Relaxed structures from a DFT study of AlMe3 adsorbed on hydroxylated anatase TiO2(001), with 4.7 terminal OH per nm²

They can include metastable forms and reference structures, such as a clean host or a free molecule. Learned potentials proposed many of the starting structures, and made any amorphous part.

A slab (AlC3H21O78Ti36), relaxed in r2SCAN+rVV10 with the first 63 atoms held:
139
Lattice="11.3252 0 0 0 11.3252 0 0 0 33" pbc="T T F"
H 8.209 0.358 5
H 1.219 0.565 5.51
H 5.074 3.08 5.616
O 7.602 0.597 5.709
H 11.316 2.146 5.725
O 0.296 0.587 5.818
O 3.492 0.589 5.821
H 3.692 1.567 5.768
H 7.426 2.144 5.76
O 11.254 3.138 5.788
O 4.137 3.077 5.883
O 7.269 3.125 5.881
O 0.017 5.879 6.621
O 3.733 5.895 6.627
O 7.56 5.909 6.598
O 11.28 9.149 6.622
O 3.805 9.166 6.598
O 7.571 9.197 6.658
Ti 11.31 4.165 7.205
Ti 3.755 10.856 7.22
Ti 7.536 10.867 7.233
Ti 3.772 4.221 7.28
Ti 7.527 4.213 7.252
Ti 11.322 10.812 7.269
Ti -0.001 7.499 7.414
Ti 3.772 7.538 7.405
Ti 7.549 7.511 7.417
O 9.453 11.131 7.65
O 5.666 11.151 7.643
O 1.909 3.917 7.657
O 9.411 4.004 7.693
O 5.644 4.198 7.778
O 5.663 7.532 7.775
O 9.434 7.519 7.785
O 1.884 7.566 7.78
O 1.871 10.9 7.752
O 3.765 3.738 9.233
O 7.541 3.722 9.218
O 11.323 3.737 9.187
O 7.551 11.246 9.197
O 11.315 11.25 9.237
O 3.781 11.277 9.204
O 3.774 7.502 9.328
O 7.546 7.479 9.333
O 11.324 7.494 9.337
Ti 1.874 3.714 9.639
Ti 9.431 3.734 9.633
Ti 5.655 11.305 9.639
Ti 9.438 11.298 9.65
Ti 5.659 3.75 9.663
Ti 1.887 7.501 9.727
Ti 5.658 7.518 9.728
Ti 9.437 7.51 9.728
Ti 1.89 11.271 9.658
O 1.877 1.839 10.058
O 5.665 1.846 10.059
O 9.434 1.844 10.06
O 1.883 5.615 10.093
O 5.657 5.631 10.125
O 9.435 5.617 10.103
O 1.894 9.389 10.119
O 5.66 9.404 10.093
O 9.427 9.398 10.096
O 1.874 11.284 11.646
O 5.665 11.295 11.629
O 9.435 11.293 11.637
O 1.882 3.715 11.673
O 5.661 3.723 11.691
O 9.429 3.722 11.678
O 1.887 7.504 11.685
O 5.657 7.523 11.686
O 9.432 7.511 11.682
Ti 1.875 9.404 12.037
Ti 5.665 9.417 12.027
Ti 9.431 9.415 12.029
Ti 1.869 1.846 12.097
Ti 5.672 1.852 12.1
Ti 9.432 1.866 12.098
Ti 1.877 5.595 12.109
Ti 5.669 5.605 12.117
Ti 9.435 5.603 12.121
O 3.77 9.402 12.429
O 7.546 9.383 12.428
O 11.319 9.367 12.432
O 3.771 1.804 12.527
O 7.551 1.806 12.536
O 11.312 1.814 12.533
O 0 5.588 12.547
O 3.773 5.606 12.535
O 7.544 5.598 12.554
O 1.898 5.923 14.038
O 9.438 5.928 14.04
O 1.885 9.463 13.992
O 5.656 9.453 13.98
O 9.431 9.459 13.982
O 1.88 1.644 14.05
O 5.658 1.675 14.06
O 9.432 1.718 14.088
O 5.645 5.913 14.054
Ti 3.77 9.434 14.332
Ti 7.546 9.405 14.349
Ti 11.317 9.4 14.349
Ti 3.77 1.432 14.482
Ti 7.552 1.429 14.534
Ti 11.31 1.427 14.528
Ti 3.775 6.115 14.477
Ti 7.553 6.075 14.531
Ti 11.322 6.073 14.525
O 0.004 7.793 15.141
O 3.759 7.786 15.109
O 7.539 7.798 15.141
O 3.788 11.099 15.106
O 7.531 11.089 15.118
O 11.313 11.088 15.108
H 3.79 3.5 15.932
O 0.028 5.011 15.911
O 3.771 4.99 15.927
O 7.554 5.011 15.91
O 3.74 2.485 16.006
O 0.083 2.444 16.052
O 7.495 2.447 16.055
H 0.031 4.024 16.058
H 7.55 4.024 16.056
H 0.572 2.063 16.801
H 7.028 2.099 16.834
H 3.345 5.191 16.774
H 1.828 0.2 16.986
H 5.735 0.683 17.5
C 2.065 0.691 17.935
Al 3.538 2.024 17.868
H 2.178 4.247 18.183
C 5.36 1.356 18.283
H 1.125 1.075 18.357
H 6.056 2.198 18.405
H 3.879 4.514 18.646
H 2.351 11.203 18.613
C 3.059 3.785 18.65
H 5.426 0.789 19.217
H 2.786 3.666 19.705

A slab (AlC3H21O78Ti36), relaxed in r2SCAN+rVV10 with the first 63 atoms held:
139
Lattice="11.3252 0 0 0 11.3252 0 0 0 33" pbc="T T F"
H 8.209 0.358 5
H 1.219 0.565 5.51
H 5.074 3.08 5.616
O 7.602 0.597 5.709
H 11.316 2.146 5.725
O 0.296 0.587 5.818
O 3.492 0.589 5.821
H 3.692 1.567 5.768
H 7.426 2.144 5.76
O 11.254 3.138 5.788
O 4.137 3.077 5.883
O 7.269 3.125 5.881
O 0.017 5.879 6.621
O 3.733 5.895 6.627
O 7.56 5.909 6.598
O 11.28 9.149 6.622
O 3.805 9.166 6.598
O 7.571 9.197 6.658
Ti 11.31 4.165 7.205
Ti 3.755 10.856 7.22
Ti 7.536 10.867 7.233
Ti 3.772 4.221 7.28
Ti 7.527 4.213 7.252
Ti 11.322 10.812 7.269
Ti -0.001 7.499 7.414
Ti 3.772 7.538 7.405
Ti 7.549 7.511 7.417
O 9.453 11.131 7.65
O 5.666 11.151 7.643
O 1.909 3.917 7.657
O 9.411 4.004 7.693
O 5.644 4.198 7.778
O 5.663 7.532 7.775
O 9.434 7.519 7.785
O 1.884 7.566 7.78
O 1.871 10.9 7.752
O 3.765 3.738 9.233
O 7.541 3.722 9.218
O 11.323 3.737 9.187
O 7.551 11.246 9.197
O 11.315 11.25 9.237
O 3.781 11.277 9.204
O 3.774 7.502 9.328
O 7.546 7.479 9.333
O 11.324 7.494 9.337
Ti 1.874 3.714 9.639
Ti 9.431 3.734 9.633
Ti 5.655 11.305 9.639
Ti 9.438 11.298 9.65
Ti 5.659 3.75 9.663
Ti 1.887 7.501 9.727
Ti 5.658 7.518 9.728
Ti 9.437 7.51 9.728
Ti 1.89 11.271 9.658
O 1.877 1.839 10.058
O 5.665 1.846 10.059
O 9.434 1.844 10.06
O 1.883 5.615 10.093
O 5.657 5.631 10.125
O 9.435 5.617 10.103
O 1.894 9.389 10.119
O 5.66 9.404 10.093
O 9.427 9.398 10.096
O 1.873 11.284 11.646
O 5.665 11.295 11.63
O 9.434 11.293 11.637
O 1.881 3.715 11.673
O 5.661 3.723 11.691
O 9.429 3.722 11.678
O 1.886 7.504 11.685
O 5.657 7.523 11.686
O 9.432 7.511 11.682
Ti 1.875 9.404 12.037
Ti 5.664 9.417 12.027
Ti 9.431 9.415 12.029
Ti 1.868 1.845 12.097
Ti 5.672 1.852 12.1
Ti 9.431 1.866 12.099
Ti 1.876 5.595 12.109
Ti 5.669 5.604 12.117
Ti 9.435 5.603 12.121
O 3.769 9.402 12.428
O 7.546 9.383 12.428
O 11.318 9.367 12.432
O 3.771 1.804 12.528
O 7.551 1.805 12.536
O 11.312 1.814 12.533
O 0 5.588 12.547
O 3.773 5.606 12.534
O 7.544 5.598 12.555
O 1.879 1.643 14.05
O 1.898 5.924 14.038
O 9.438 5.929 14.04
O 1.884 9.464 13.992
O 5.656 9.454 13.98
O 9.43 9.459 13.982
O 5.658 1.677 14.061
O 9.432 1.719 14.088
O 5.644 5.912 14.054
Ti 3.77 9.435 14.332
Ti 7.546 9.405 14.349
Ti 11.316 9.401 14.349
Ti 3.769 1.433 14.483
Ti 7.552 1.43 14.535
Ti 11.31 1.427 14.528
Ti 3.775 6.117 14.476
Ti 7.552 6.076 14.531
Ti 11.322 6.073 14.525
O 0.004 7.793 15.141
O 3.759 7.788 15.108
O 7.539 7.799 15.141
O 3.789 11.1 15.106
O 7.531 11.09 15.118
O 11.312 11.088 15.108
H 3.79 3.503 15.929
O 0.029 5.011 15.911
O 3.769 4.993 15.927
O 7.555 5.012 15.91
O 3.736 2.488 16.004
O 0.084 2.444 16.053
O 7.496 2.447 16.055
H 0.031 4.024 16.058
H 7.552 4.024 16.055
H 0.574 2.064 16.801
H 7.027 2.105 16.837
H 3.32 5.188 16.763
H 1.836 0.19 16.976
H 5.729 0.719 17.534
C 2.067 0.68 17.927
Al 3.517 2.038 17.867
H 2.122 4.246 18.147
C 5.348 1.407 18.3
H 1.121 1.044 18.353
H 6.029 2.265 18.392
C 2.998 3.794 18.634
H 3.807 4.534 18.65
H 2.368 11.194 18.601
H 5.427 0.87 19.249
H 2.7 3.671 19.682

A slab (AlC3H21O78Ti36), relaxed in r2SCAN+rVV10 with the first 63 atoms held:
139
Lattice="11.3252 0 0 0 11.3252 0 0 0 33" pbc="T T F"
H 8.209 0.358 5
H 1.219 0.565 5.51
H 5.074 3.08 5.616
O 7.602 0.597 5.709
H 11.316 2.146 5.725
O 0.296 0.587 5.818
O 3.492 0.589 5.821
H 3.692 1.567 5.768
H 7.426 2.144 5.76
O 11.254 3.138 5.788
O 4.137 3.077 5.883
O 7.269 3.125 5.881
O 0.017 5.879 6.621
O 3.733 5.895 6.627
O 7.56 5.909 6.598
O 11.28 9.149 6.622
O 3.805 9.166 6.598
O 7.571 9.197 6.658
Ti 11.31 4.165 7.205
Ti 3.755 10.856 7.22
Ti 7.536 10.867 7.233
Ti 3.772 4.221 7.28
Ti 7.527 4.213 7.252
Ti 11.322 10.812 7.269
Ti -0.001 7.499 7.414
Ti 3.772 7.538 7.405
Ti 7.549 7.511 7.417
O 9.453 11.131 7.65
O 5.666 11.151 7.643
O 1.909 3.917 7.657
O 9.411 4.004 7.693
O 5.644 4.198 7.778
O 5.663 7.532 7.775
O 9.434 7.519 7.785
O 1.884 7.566 7.78
O 1.871 10.9 7.752
O 3.765 3.738 9.233
O 7.541 3.722 9.218
O 11.323 3.737 9.187
O 7.551 11.246 9.197
O 11.315 11.25 9.237
O 3.781 11.277 9.204
O 3.774 7.502 9.328
O 7.546 7.479 9.333
O 11.324 7.494 9.337
Ti 1.874 3.714 9.639
Ti 9.431 3.734 9.633
Ti 5.655 11.305 9.639
Ti 9.438 11.298 9.65
Ti 5.659 3.75 9.663
Ti 1.887 7.501 9.727
Ti 5.658 7.518 9.728
Ti 9.437 7.51 9.728
Ti 1.89 11.271 9.658
O 1.877 1.839 10.058
O 5.665 1.846 10.059
O 9.434 1.844 10.06
O 1.883 5.615 10.093
O 5.657 5.631 10.125
O 9.435 5.617 10.103
O 1.894 9.389 10.119
O 5.66 9.404 10.093
O 9.427 9.398 10.096
O 1.879 11.281 11.644
O 5.66 11.298 11.634
O 9.433 11.292 11.637
O 1.875 3.714 11.671
O 5.658 3.727 11.694
O 9.438 3.722 11.678
O 1.884 7.496 11.695
O 5.669 7.531 11.668
O 9.43 7.507 11.687
Ti 1.88 9.399 12.039
Ti 5.664 9.424 12.027
Ti 9.433 9.414 12.03
Ti 1.866 1.836 12.099
Ti 5.664 1.86 12.107
Ti 9.433 1.863 12.1
Ti 1.876 5.581 12.11
Ti 5.672 5.62 12.101
Ti 9.437 5.598 12.123
O 3.773 9.39 12.43
O 7.547 9.388 12.429
O 11.32 9.369 12.428
O 3.768 1.811 12.532
O 7.548 1.809 12.539
O 11.31 1.812 12.53
O 3.772 5.616 12.517
O 7.549 5.589 12.544
O 0.003 5.602 12.564
O 1.873 1.612 14.041
O 5.654 6.071 13.989
O 5.66 9.436 13.983
O 9.433 9.45 13.98
O 1.884 9.469 13.989
O 5.654 1.704 14.074
O 9.433 1.716 14.086
O 1.917 5.799 14.085
O 9.422 5.873 14.064
Ti 3.773 9.425 14.338
Ti 7.548 9.408 14.349
Ti 11.32 9.386 14.345
Ti 3.762 1.435 14.495
Ti 7.551 1.436 14.531
Ti 11.309 1.411 14.532
Ti 11.319 6.034 14.545
Ti 3.774 6.11 14.452
Ti 7.54 6.092 14.51
O 0.014 7.763 15.118
O 3.738 7.785 15.108
O 7.569 7.799 15.147
O 3.8 11.098 15.102
O 7.53 11.093 15.11
O 11.302 11.07 15.106
O 4.115 4.938 15.836
O 7.317 5.005 15.881
O 11.302 4.987 15.938
O 3.65 2.475 16.02
H 3.758 3.484 15.96
H 7.457 4.024 16.024
O 0.102 2.418 16.057
O 7.525 2.455 16.055
H 0.017 4.003 16.091
H 5.029 4.985 16.167
H 0.61 2.043 16.798
H 7.085 2.086 16.843
H 1.852 0.092 16.965
H 5.71 0.674 17.379
C 2.052 0.595 17.917
Al 3.498 1.962 17.886
C 5.348 1.303 18.204
H 2.167 4.17 18.241
H 1.091 0.95 18.314
H 6.02 2.164 18.333
H 2.346 11.12 18.607
C 3.03 3.687 18.716
H 3.842 4.422 18.705
H 5.465 0.705 19.112
H 2.76 3.542 19.768

A slab (AlC3H21O78Ti36), relaxed in r2SCAN+rVV10 with the first 63 atoms held:
139
Lattice="11.3252 0 0 0 11.3252 0 0 0 33" pbc="T T F"
H 8.209 0.358 5
H 1.219 0.565 5.51
H 5.074 3.08 5.616
O 7.602 0.597 5.709
H 11.316 2.146 5.725
O 0.296 0.587 5.818
O 3.492 0.589 5.821
H 3.692 1.567 5.768
H 7.426 2.144 5.76
O 11.254 3.138 5.788
O 4.137 3.077 5.883
O 7.269 3.125 5.881
O 0.017 5.879 6.621
O 3.733 5.895 6.627
O 7.56 5.909 6.598
O 11.28 9.149 6.622
O 3.805 9.166 6.598
O 7.571 9.197 6.658
Ti 11.31 4.165 7.205
Ti 3.755 10.856 7.22
Ti 7.536 10.867 7.233
Ti 3.772 4.221 7.28
Ti 7.527 4.213 7.252
Ti 11.322 10.812 7.269
Ti -0.001 7.499 7.414
Ti 3.772 7.538 7.405
Ti 7.549 7.511 7.417
O 9.453 11.131 7.65
O 5.666 11.151 7.643
O 1.909 3.917 7.657
O 9.411 4.004 7.693
O 5.644 4.198 7.778
O 5.663 7.532 7.775
O 9.434 7.519 7.785
O 1.884 7.566 7.78
O 1.871 10.9 7.752
O 3.765 3.738 9.233
O 7.541 3.722 9.218
O 11.323 3.737 9.187
O 7.551 11.246 9.197
O 11.315 11.25 9.237
O 3.781 11.277 9.204
O 3.774 7.502 9.328
O 7.546 7.479 9.333
O 11.324 7.494 9.337
Ti 1.874 3.714 9.639
Ti 9.431 3.734 9.633
Ti 5.655 11.305 9.639
Ti 9.438 11.298 9.65
Ti 5.659 3.75 9.663
Ti 1.887 7.501 9.727
Ti 5.658 7.518 9.728
Ti 9.437 7.51 9.728
Ti 1.89 11.271 9.658
O 1.877 1.839 10.058
O 5.665 1.846 10.059
O 9.434 1.844 10.06
O 1.883 5.615 10.093
O 5.657 5.631 10.125
O 9.435 5.617 10.103
O 1.894 9.389 10.119
O 5.66 9.404 10.093
O 9.427 9.398 10.096
O 1.883 11.276 11.642
O 5.614 11.302 11.616
O 9.473 11.3 11.627
O 1.869 3.722 11.674
O 5.615 3.718 11.675
O 9.484 3.719 11.655
O 1.89 7.507 11.688
O 5.696 7.528 11.713
O 9.385 7.516 11.705
Ti 1.882 9.398 12.043
Ti 5.695 9.414 12.044
Ti 9.393 9.412 12.042
Ti 1.88 1.842 12.074
Ti 5.602 1.84 12.074
Ti 9.485 1.862 12.057
Ti 1.875 5.599 12.118
Ti 5.664 5.585 12.122
Ti 9.429 5.588 12.118
O 3.779 9.419 12.444
O 11.31 9.383 12.437
O 7.544 9.562 12.441
O 0.002 1.784 12.496
O 3.749 1.814 12.504
O 7.562 1.81 12.461
O 7.541 5.541 12.483
O 0 5.661 12.54
O 3.768 5.664 12.536
O 1.869 1.622 14.021
O 5.636 1.709 14.02
O 1.883 9.396 14.009
O 5.673 9.544 14.009
O 9.412 9.503 14.008
O 9.473 1.853 14.075
O 5.645 5.62 14.101
O 9.428 5.654 14.068
O 1.893 5.814 14.079
Ti 7.565 1.697 14.344
Ti 3.778 9.444 14.335
Ti 11.312 9.403 14.333
Ti 7.547 9.581 14.428
Ti 0.003 1.438 14.493
Ti 3.756 1.449 14.509
Ti 7.55 5.934 14.48
Ti 11.306 6.036 14.543
Ti 3.771 6.053 14.513
O 7.505 7.638 14.462
O 7.569 0.009 15.001
O 3.866 7.74 15.055
O 11.245 7.761 15.094
O 3.746 11.08 15.13
O 11.316 11.092 15.084
O 7.385 3.397 15.2
H 6.463 3.512 15.476
O 3.688 2.511 15.919
O 0.22 2.488 15.998
O 11.301 5.066 16.007
H 3.685 3.503 16.057
H 11.321 4.075 16.084
O 3.739 5.064 16.072
H 8.455 8.746 16.33
H 6.596 8.868 16.293
H 1.079 2.394 16.435
O 7.641 5.829 16.436
H 7.926 4.951 16.725
H 4.04 5.483 16.895
C 7.519 8.867 16.891
H 7.56 9.761 17.509
H 4.765 7.134 17.566
Al 7.339 7.07 17.838
C 5.447 6.741 18.331
H 5.259 5.667 18.468
H 9.755 6.765 18.685
C 8.76 6.681 19.133
H 5.151 7.217 19.27
H 8.682 5.668 19.543
H 8.736 7.362 19.99

A slab (AlC3H21O78Ti36), relaxed in r2SCAN+rVV10 with the first 63 atoms held:
139
Lattice="11.3252 0 0 0 11.3252 0 0 0 33" pbc="T T F"
H 8.209 0.358 5
H 1.219 0.565 5.51
H 5.074 3.08 5.616
O 7.602 0.597 5.709
H 11.316 2.146 5.725
O 0.296 0.587 5.818
O 3.492 0.589 5.821
H 3.692 1.567 5.768
H 7.426 2.144 5.76
O 11.254 3.138 5.788
O 4.137 3.077 5.883
O 7.269 3.125 5.881
O 0.017 5.879 6.621
O 3.733 5.895 6.627
O 7.56 5.909 6.598
O 11.28 9.149 6.622
O 3.805 9.166 6.598
O 7.571 9.197 6.658
Ti 11.31 4.165 7.205
Ti 3.755 10.856 7.22
Ti 7.536 10.867 7.233
Ti 3.772 4.221 7.28
Ti 7.527 4.213 7.252
Ti 11.322 10.812 7.269
Ti -0.001 7.499 7.414
Ti 3.772 7.538 7.405
Ti 7.549 7.511 7.417
O 9.453 11.131 7.65
O 5.666 11.151 7.643
O 1.909 3.917 7.657
O 9.411 4.004 7.693
O 5.644 4.198 7.778
O 5.663 7.532 7.775
O 9.434 7.519 7.785
O 1.884 7.566 7.78
O 1.871 10.9 7.752
O 3.765 3.738 9.233
O 7.541 3.722 9.218
O 11.323 3.737 9.187
O 7.551 11.246 9.197
O 11.315 11.25 9.237
O 3.781 11.277 9.204
O 3.774 7.502 9.328
O 7.546 7.479 9.333
O 11.324 7.494 9.337
Ti 1.874 3.714 9.639
Ti 9.431 3.734 9.633
Ti 5.655 11.305 9.639
Ti 9.438 11.298 9.65
Ti 5.659 3.75 9.663
Ti 1.887 7.501 9.727
Ti 5.658 7.518 9.728
Ti 9.437 7.51 9.728
Ti 1.89 11.271 9.658
O 1.877 1.839 10.058
O 5.665 1.846 10.059
O 9.434 1.844 10.06
O 1.883 5.615 10.093
O 5.657 5.631 10.125
O 9.435 5.617 10.103
O 1.894 9.389 10.119
O 5.66 9.404 10.093
O 9.427 9.398 10.096
O 5.653 11.297 11.624
O 1.849 3.717 11.669
O 5.686 3.724 11.693
O 9.435 3.742 11.682
O 1.879 7.494 11.713
O 5.67 7.513 11.713
O 9.425 7.509 11.688
O 1.885 11.292 11.652
O 9.446 11.301 11.658
Ti 9.45 1.87 12.041
Ti 1.91 5.58 12.04
Ti 9.422 5.628 12.044
Ti 1.891 9.407 12.017
Ti 5.657 9.418 12.006
Ti 9.436 9.419 12.008
Ti 1.892 1.831 12.071
Ti 5.639 1.832 12.057
Ti 5.633 5.594 12.058
O 3.774 9.426 12.423
O 7.552 9.424 12.425
O 11.32 9.411 12.428
O 3.769 1.844 12.521
O 7.578 1.777 12.52
O 11.3 1.807 12.548
O 3.765 5.635 12.526
O 7.567 5.639 12.576
O 11.294 5.66 12.553
O 5.675 1.593 14.021
O 9.436 9.319 14.014
O 1.89 9.469 14.001
O 5.659 9.485 13.991
O 1.884 1.64 14.06
O 1.906 5.635 14.108
O 5.612 5.68 14.122
O 9.426 1.895 14.191
O 9.445 6.03 14.299
Ti 0.002 9.418 14.303
Ti 3.775 9.448 14.31
Ti 7.544 9.412 14.301
Ti 7.563 1.452 14.403
Ti 0.11 6.073 14.403
Ti 7.412 6.064 14.444
Ti 3.777 1.44 14.482
Ti 11.314 1.465 14.465
Ti 3.752 6.039 14.506
O 3.777 7.72 15.021
O 7.628 11.124 15.023
O 11.258 11.109 15.038
O 0.154 7.725 15.051
O 7.399 7.744 15.068
O 3.773 11.083 15.118
O 3.893 2.511 15.922
O 7.804 4.971 15.902
O 11.032 4.956 15.936
O 0.283 2.571 15.987
O 7.096 2.637 15.958
H 3.806 3.497 16.037
H 7.404 3.659 15.978
H 11.295 3.945 15.994
H 6.131 2.619 16.095
O 3.728 5.077 16.109
Al 9.407 5.66 16.215
H 1.195 2.503 16.305
H 4.155 5.466 16.878
H 9.218 7.985 17.222
H 9.294 3.07 17.441
C 9.46 6.996 17.618
H 10.448 7.062 18.078
H 8.734 6.786 18.408
C 9.353 3.396 18.483
H 9.943 4.316 18.536
H 7.406 4.352 18.561
H 9.927 2.628 19.006
H 7.394 2.658 19.043
C 7.971 3.582 19.091
H 8.037 3.881 20.138
